Relaxed structures from a DFT study of Ni(Me-amd) adsorbed on Ni(111)

They can include metastable forms and reference structures, such as a clean host or a free molecule. Learned potentials proposed many of the starting structures, and made any amorphous part.

A slab (C4H9N2Ni65, net moment 40.1 μB), relaxed in rev-vdW-DF2 with the first 32 atoms held:
80
Lattice="9.8909 0 0 -4.9455 8.5658 0 0 0 25" pbc="T T F"
Ni 0 0 6
Ni 2.473 0 6
Ni 4.946 0 6
Ni 7.418 0 6
Ni -1.236 2.141 6
Ni 1.236 2.141 6
Ni 3.709 2.141 6
Ni 6.182 2.141 6
Ni -2.473 4.283 6
Ni 0 4.283 6
Ni 2.473 4.283 6
Ni 4.946 4.283 6
Ni -3.709 6.424 6
Ni -1.236 6.424 6
Ni 1.236 6.424 6
Ni 3.709 6.424 6
Ni 0 1.428 8.019
Ni 2.473 1.428 8.019
Ni 4.946 1.428 8.019
Ni 7.418 1.428 8.019
Ni -1.236 3.569 8.019
Ni 1.236 3.569 8.019
Ni 3.709 3.569 8.019
Ni 6.182 3.569 8.019
Ni -2.473 5.71 8.019
Ni 0 5.71 8.019
Ni 2.473 5.71 8.019
Ni 4.946 5.71 8.019
Ni -3.709 7.852 8.019
Ni -1.236 7.852 8.019
Ni 1.236 7.852 8.019
Ni 3.709 7.852 8.019
Ni 1.244 0.712 10.014
Ni 8.67 0.712 10.042
Ni 2.496 2.845 10.045
Ni 7.416 2.845 10.031
Ni 0 2.858 10.01
Ni -1.233 4.995 10.02
Ni 1.238 4.996 10.016
Ni 3.718 5.002 10.025
Ni 6.184 4.991 10.029
Ni -2.465 7.125 10.003
Ni 2.482 7.141 10.023
Ni 4.957 7.15 10.046
Ni 3.733 0.722 10.069
Ni 6.177 0.703 10.064
Ni 4.932 2.841 10.066
Ni 0.003 7.162 10.058
Ni -2.447 8.48 11.945
Ni 7.465 0.002 12.017
Ni -1.236 2.152 12.037
Ni 1.189 2.203 11.972
Ni 6.202 2.154 12.025
Ni -2.471 4.279 12.032
Ni -0.005 4.297 12.016
Ni 2.477 4.316 11.999
Ni 4.951 4.293 12.023
Ni -1.235 6.391 12.008
Ni 1.261 6.416 11.999
Ni 3.733 6.442 12.03
Ni 6.187 6.408 12.037
Ni 0.051 0.023 12.124
Ni 3.693 2.157 12.228
Ni 0.015 8.559 12.228
Ni 1.879 1.027 13.783
N 4.984 0.119 14.16
N 3.538 1.956 14.237
H 0.895 6.774 14.233
H 2.463 3.753 14.39
C 4.445 1.102 14.849
C 0.828 7.673 14.869
C 3.235 3.213 14.958
H 4.125 3.863 15.013
H 1.858 8.02 15.058
H 0.354 7.368 15.816
H 2.849 3.033 15.975
C 4.815 1.374 16.283
H 5.237 2.388 16.363
H 5.563 0.672 16.659
H 3.934 1.337 16.942

A slab (C4H9N2Ni65, net moment 40.3 μB), relaxed in rev-vdW-DF2 with the first 32 atoms held:
80
Lattice="9.8909 0 0 -4.9455 8.5658 0 0 0 25" pbc="T T F"
Ni 0 0 6
Ni 2.473 0 6
Ni 4.946 0 6
Ni 7.418 0 6
Ni -1.236 2.141 6
Ni 1.236 2.141 6
Ni 3.709 2.141 6
Ni 6.182 2.141 6
Ni -2.473 4.283 6
Ni 0 4.283 6
Ni 2.473 4.283 6
Ni 4.946 4.283 6
Ni -3.709 6.424 6
Ni -1.236 6.424 6
Ni 1.236 6.424 6
Ni 3.709 6.424 6
Ni 0 1.428 8.019
Ni 2.473 1.428 8.019
Ni 4.946 1.428 8.019
Ni 7.418 1.428 8.019
Ni -1.236 3.569 8.019
Ni 1.236 3.569 8.019
Ni 3.709 3.569 8.019
Ni 6.182 3.569 8.019
Ni -2.473 5.71 8.019
Ni 0 5.71 8.019
Ni 2.473 5.71 8.019
Ni 4.946 5.71 8.019
Ni -3.709 7.852 8.019
Ni -1.236 7.852 8.019
Ni 1.236 7.852 8.019
Ni 3.709 7.852 8.019
Ni 6.185 0.712 10.012
Ni 8.648 0.713 10.04
Ni 0.013 2.845 10.034
Ni 4.929 2.844 10.044
Ni 7.429 2.859 10.01
Ni -1.231 4.995 10.021
Ni 1.243 4.991 10.031
Ni 3.708 5 10.025
Ni 6.188 4.995 10.015
Ni 0.002 7.125 10.004
Ni 2.47 7.149 10.044
Ni 4.945 7.14 10.022
Ni 1.25 0.704 10.066
Ni 3.695 0.721 10.069
Ni 2.496 2.84 10.071
Ni -2.466 7.162 10.06
Ni -0.013 8.482 11.945
Ni 9.851 0.003 12.014
Ni -1.23 2.151 12.038
Ni 1.225 2.154 12.032
Ni 6.236 2.204 11.967
Ni -2.462 4.297 12.017
Ni 0.005 4.279 12.033
Ni 2.474 4.291 12.026
Ni 4.947 4.313 11.999
Ni -1.228 6.393 12.013
Ni 1.241 6.407 12.038
Ni 3.694 6.439 12.028
Ni 6.166 6.415 11.997
Ni 7.384 0.02 12.12
Ni 3.734 2.146 12.236
Ni -2.484 8.56 12.226
Ni 5.647 0.986 13.781
N 2.492 0.086 14.16
N 3.976 1.898 14.224
H -3.88 7.112 14.184
H 4.809 3.824 14.331
C 3.184 0.953 14.866
C -3.218 7.636 14.891
C 4.214 3.156 14.971
H 3.258 3.66 15.195
H -2.55 6.883 15.346
H -3.857 8.083 15.671
H 4.776 3.005 15.907
C 3.12 0.942 16.373
H 2.192 1.423 16.725
H 3.964 1.475 16.819
H -1.822 8.479 16.755

A slab (C4H9N2Ni65, net moment 40.2 μB), relaxed in rev-vdW-DF2 with the first 32 atoms held:
80
Lattice="9.8909 0 0 -4.9455 8.5658 0 0 0 25" pbc="T T F"
Ni 0 0 6
Ni 2.473 0 6
Ni 4.946 0 6
Ni 7.418 0 6
Ni -1.236 2.141 6
Ni 1.236 2.141 6
Ni 3.709 2.141 6
Ni 6.182 2.141 6
Ni -2.473 4.283 6
Ni 0 4.283 6
Ni 2.473 4.283 6
Ni 4.946 4.283 6
Ni -3.709 6.424 6
Ni -1.236 6.424 6
Ni 1.236 6.424 6
Ni 3.709 6.424 6
Ni 0 1.428 8.019
Ni 2.473 1.428 8.019
Ni 4.946 1.428 8.019
Ni 7.418 1.428 8.019
Ni -1.236 3.569 8.019
Ni 1.236 3.569 8.019
Ni 3.709 3.569 8.019
Ni 6.182 3.569 8.019
Ni -2.473 5.71 8.019
Ni 0 5.71 8.019
Ni 2.473 5.71 8.019
Ni 4.946 5.71 8.019
Ni -3.709 7.852 8.019
Ni -1.236 7.852 8.019
Ni 1.236 7.852 8.019
Ni 3.709 7.852 8.019
Ni 1.234 0.717 10.019
Ni 3.707 0.717 10.004
Ni 6.198 0.701 10.047
Ni 4.951 2.847 10.025
Ni 7.426 2.848 10.025
Ni 0.003 2.855 10.032
Ni 2.469 2.861 10.023
Ni -1.229 4.982 10.014
Ni 3.714 4.989 10.018
Ni 6.191 4.999 10.039
Ni -2.462 7.139 10.023
Ni 0.018 7.129 10.033
Ni 4.96 7.135 10.026
Ni 8.64 0.694 10.07
Ni 1.24 5.032 10.087
Ni 2.468 7.136 10.067
Ni 0.028 0.003 12.023
Ni 2.449 0.024 12.024
Ni 4.908 0.038 11.965
Ni -1.229 2.135 12.035
Ni 1.238 2.146 12.028
Ni 6.194 2.15 12.011
Ni 3.707 2.161 12.018
Ni -2.459 4.262 12.033
Ni 0.013 4.273 12.041
Ni 2.483 4.275 12.022
Ni 4.97 4.268 12.025
Ni -1.221 6.354 11.985
Ni 3.78 6.385 11.98
Ni -3.659 6.426 12.063
Ni 2.5 8.538 12.185
Ni 1.235 6.47 12.281
Ni -1.238 7.721 13.785
N 1.97 7.509 13.862
H 3.456 5.985 13.984
C 3.027 6.792 14.614
C 1.378 8.485 14.668
N 5.017 0.01 14.792
H 3.857 7.441 14.933
H 4.676 2.098 15.034
H 8.248 0.82 15.068
H 6.865 1.893 15.319
C 7.219 0.859 15.441
C 4.451 1.141 15.539
H 2.583 6.295 15.497
H 3.359 1.033 15.574
H 7.213 0.628 16.52
H 4.833 1.173 16.572

A slab (C4H9N2Ni65, net moment 40.3 μB), relaxed in rev-vdW-DF2 with the first 32 atoms held:
80
Lattice="9.8909 0 0 -4.9455 8.5658 0 0 0 25" pbc="T T F"
Ni 0 0 6
Ni 2.473 0 6
Ni 4.946 0 6
Ni 7.418 0 6
Ni -1.236 2.141 6
Ni 1.236 2.141 6
Ni 3.709 2.141 6
Ni 6.182 2.141 6
Ni -2.473 4.283 6
Ni 0 4.283 6
Ni 2.473 4.283 6
Ni 4.946 4.283 6
Ni -3.709 6.424 6
Ni -1.236 6.424 6
Ni 1.236 6.424 6
Ni 3.709 6.424 6
Ni 0 1.428 8.019
Ni 2.473 1.428 8.019
Ni 4.946 1.428 8.019
Ni 7.418 1.428 8.019
Ni -1.236 3.569 8.019
Ni 1.236 3.569 8.019
Ni 3.709 3.569 8.019
Ni 6.182 3.569 8.019
Ni -2.473 5.71 8.019
Ni 0 5.71 8.019
Ni 2.473 5.71 8.019
Ni 4.946 5.71 8.019
Ni -3.709 7.852 8.019
Ni -1.236 7.852 8.019
Ni 1.236 7.852 8.019
Ni 3.709 7.852 8.019
Ni 1.235 0.718 10.022
Ni 3.715 0.711 10.017
Ni 6.184 0.7 10.019
Ni 8.658 0.705 10.026
Ni 4.956 2.844 10.001
Ni 0.003 2.858 10.028
Ni 2.481 2.869 10.046
Ni 7.424 2.857 10.02
Ni -1.228 5.004 10.047
Ni 1.25 4.995 10.044
Ni 3.712 5.006 10.019
Ni 6.197 5.014 10.03
Ni 2.467 7.138 10.022
Ni -2.475 7.126 10.065
Ni -0.021 7.116 10.076
Ni 4.97 7.128 10.072
Ni 4.973 4.22 11.937
Ni -0.005 0.037 12.031
Ni 4.957 0.006 12.019
Ni 7.418 0.006 12.03
Ni 2.474 0.07 11.981
Ni -1.222 2.139 12.025
Ni 3.728 2.146 12.023
Ni 6.195 2.115 12.009
Ni 1.248 2.172 12.032
Ni 7.441 4.23 12.008
Ni 0.035 4.278 12.022
Ni 1.239 6.429 12.046
Ni 3.69 6.471 12.027
Ni 2.523 4.314 12.102
Ni -1.252 6.413 12.189
Ni -3.714 6.468 12.244
Ni 4.638 5.345 13.835
N -2.445 6.393 13.761
H -2.243 8.484 14.144
C -2.545 5.194 14.518
C -2.311 7.533 14.703
N 6.147 4.717 14.767
H -0.423 5.197 14.846
H 6.518 2.642 14.991
H -1.173 3.59 14.976
C -1.313 4.659 15.198
H -1.394 7.436 15.31
H -3.194 7.582 15.365
C 6.029 3.473 15.531
H 4.967 3.224 15.647
H -1.399 4.762 16.294
H 6.484 3.571 16.53

A slab (C4H9N2Ni65, net moment 39.8 μB), relaxed in rev-vdW-DF2 with the first 32 atoms held:
80
Lattice="9.8909 0 0 -4.9455 8.5658 0 0 0 25" pbc="T T F"
Ni 0 0 6
Ni 2.473 0 6
Ni 4.946 0 6
Ni 7.418 0 6
Ni -1.236 2.141 6
Ni 1.236 2.141 6
Ni 3.709 2.141 6
Ni 6.182 2.141 6
Ni -2.473 4.283 6
Ni 0 4.283 6
Ni 2.473 4.283 6
Ni 4.946 4.283 6
Ni -3.709 6.424 6
Ni -1.236 6.424 6
Ni 1.236 6.424 6
Ni 3.709 6.424 6
Ni 0 1.428 8.019
Ni 2.473 1.428 8.019
Ni 4.946 1.428 8.019
Ni 7.418 1.428 8.019
Ni -1.236 3.569 8.019
Ni 1.236 3.569 8.019
Ni 3.709 3.569 8.019
Ni 6.182 3.569 8.019
Ni -2.473 5.71 8.019
Ni 0 5.71 8.019
Ni 2.473 5.71 8.019
Ni 4.946 5.71 8.019
Ni -3.709 7.852 8.019
Ni -1.236 7.852 8.019
Ni 1.236 7.852 8.019
Ni 3.709 7.852 8.019
Ni 3.696 0.71 10.003
Ni 6.202 0.704 10.046
Ni 8.665 0.708 10.03
Ni 2.475 2.849 10.02
Ni 4.951 2.838 10.034
Ni 7.411 2.846 10.035
Ni 0.014 2.862 10.015
Ni -1.229 4.995 10.034
Ni 3.717 4.992 10.024
Ni 6.185 4.989 10.024
Ni -2.459 7.135 10.03
Ni 0.03 7.12 10.045
Ni 4.948 7.129 10.039
Ni 1.215 0.694 10.059
Ni 1.253 5.024 10.059
Ni 2.487 7.144 10.057
Ni 4.857 0.017 11.94
Ni 1.239 2.142 12.019
Ni 3.694 2.132 12.037
Ni -1.207 2.221 11.986
Ni 2.487 4.244 12.007
Ni 4.967 4.248 12.021
Ni -2.466 4.28 12.034
Ni 0.017 4.295 12.022
Ni -3.668 6.393 12.013
Ni -1.219 6.414 12.039
Ni -2.493 8.557 12.03
Ni 7.472 0.124 12.085
Ni 6.158 2.137 12.088
Ni 3.752 6.334 12.087
Ni 4.956 8.526 12.14
Ni 1.298 6.435 12.224
N 3.707 8.294 13.598
C 3.398 6.921 13.944
Ni 1.004 8.337 13.864
N 1.985 6.713 14.081
H 8.9 1.665 14.413
H 1.994 4.672 14.725
H 5.351 6.532 14.742
C 8.844 0.623 14.761
H 4.225 5.174 14.938
H 0.456 5.548 14.918
C 1.546 5.645 14.995
C 4.308 6.268 14.966
H -0.116 0.38 15.3
H 7.985 0.529 15.456
H 1.818 5.89 16.036
H 4.066 6.609 15.991
